Relaxed crystal structures

Mn3VO4 (Cmmm), relaxed in r2SCAN+U:
{"group": "Cmmm", "cell": {"a": 8.847, "b": 6.247, "c": 3.106}, "sites": [["V", "2a", 0, 0, 0], ["Mn", "2b", 0.5, 0, 0], ["Mn", "4f", 0.25, 0.25, 0.5], ["O", "4g", 0.248, 0, 0], ["O", "4j", 0, 0.2471, 0.5]]}

VAs2O6 (P-31m), relaxed in r2SCAN+U:
{"group": "P-31m", "cell": {"a": 4.804, "c": 4.58}, "sites": [["V", "1a", 0, 0, 0], ["As", "2d", "1/3", "2/3", 0.5], ["O", "6k", 0.3655, 0, 0.2791]]}

VSb2O6 (P-31m), relaxed in r2SCAN+U:
{"group": "P-31m", "cell": {"a": 5.209, "c": 4.552}, "sites": [["V", "1a", 0, 0, 0], ["Sb", "2d", "1/3", "2/3", 0.5], ["O", "6k", 0.3539, 0, 0.2659]]}

GeV2O4 (Fd-3m), relaxed in r2SCAN+U:
{"group": "Fd-3m", "origin": 2, "cell": {"a": 8.429}, "sites": [["Ge", "8a", 0.125, 0.125, 0.125], ["V", "16d", 0.5, 0.5, 0.5], ["O", "32e", 0.2466, 0.2466, 0.2466]]}

VAs2O6 (P21), relaxed in r2SCAN+U:
{"group": "P2_1", "cell": {"a": 8.48, "b": 7.708, "c": 8.489, "beta": 119.87}, "sites": [["V", "2a", 0.1656, 0, 0.3348], ["V", "2a", 0.1686, 0.3762, 0.3326], ["As", "2a", 0.124, 0.1927, 0.6756], ["As", "2a", 0.1742, 0.6871, 0.0511], ["As", "2a", 0.4485, 0.6838, 0.6258], ["As", "2a", 0.4988, 0.5598, 0.0051], ["O", "2a", 0.0383, 0.1904, 0.1321], ["O", "2a", 0.0505, 0.0189, 0.7357], ["O", "2a", 0.0574, 0.3818, 0.7202], ["O", "2a", 0.0942, 0.1905, 0.4621], ["O", "2a", 0.2165, 0.8688, 0.1714], ["O", "2a", 0.2322, 0.5036, 0.1722], ["O", "2a", 0.3072, 0.6982, 0.9508], ["O", "2a", 0.3219, 0.8622, 0.5572], ["O", "2a", 0.3323, 0.4981, 0.5519], ["O", "2a", 0.3573, 0.1957, 0.8048], ["O", "2a", 0.369, 0.1836, 0.4059], ["O", "2a", 0.4467, 0.183, 0.141]]}

VAs2O6 (P1), relaxed in r2SCAN+U:
{"group": "P1", "cell": {"a": 4.567, "b": 8.3, "c": 8.35, "alpha": 60.34, "beta": 89.1, "gamma": 89.65}, "sites": [["V", "1a", 0, 0, 0], ["V", "1a", 0.0083, 0.718, 0.6313], ["V", "1a", 0.9767, 0.3657, 0.2721], ["As", "1a", 0.4789, 0.3506, 0.9488], ["As", "1a", 0.4934, 0.0197, 0.3058], ["As", "1a", 0.4946, 0.6643, 0.3287], ["As", "1a", 0.4958, 0.6899, 0.9747], ["As", "1a", 0.5096, 0.0482, 0.6452], ["As", "1a", 0.9944, 0.3591, 0.6346], ["O", "1a", 0.1578, 0.2724, 0.5021], ["O", "1a", 0.2287, 0.2433, 0.8425], ["O", "1a", 0.242, 0.5734, 0.5261], ["O", "1a", 0.2645, 0.2313, 0.1716], ["O", "1a", 0.2672, 0.5873, 0.8676], ["O", "1a", 0.2666, 0.9334, 0.5114], ["O", "1a", 0.2704, 0.8927, 0.8854], ["O", "1a", 0.2738, 0.886, 0.2244], ["O", "1a", 0.2791, 0.5813, 0.1952], ["O", "1a", 0.7087, 0.7991, 0.4103], ["O", "1a", 0.7128, 0.1155, 0.0931], ["O", "1a", 0.7145, 0.4794, 0.0601], ["O", "1a", 0.7185, 0.7682, 0.1084], ["O", "1a", 0.7204, 0.8176, 0.7646], ["O", "1a", 0.726, 0.1275, 0.3939], ["O", "1a", 0.7337, 0.4651, 0.4235], ["O", "1a", 0.793, 0.147, 0.7673], ["O", "1a", 0.8101, 0.4875, 0.7238]]}

MgAs2O6 (P321), no spin, relaxed in r2SCAN+U:
{"group": "P321", "cell": {"a": 8.159, "c": 4.464}, "sites": [["Mg", "3e", 0.3622, 0, 0], ["As", "1a", 0, 0, 0], ["As", "2d", "1/3", "2/3", 0.4867], ["As", "3f", 0.691, 0, 0.5], ["O", "6g", 0.1054, 0.8926, 0.2371], ["O", "6g", 0.1194, 0.5882, 0.2719], ["O", "6g", 0.2184, 0.771, 0.7128]]}
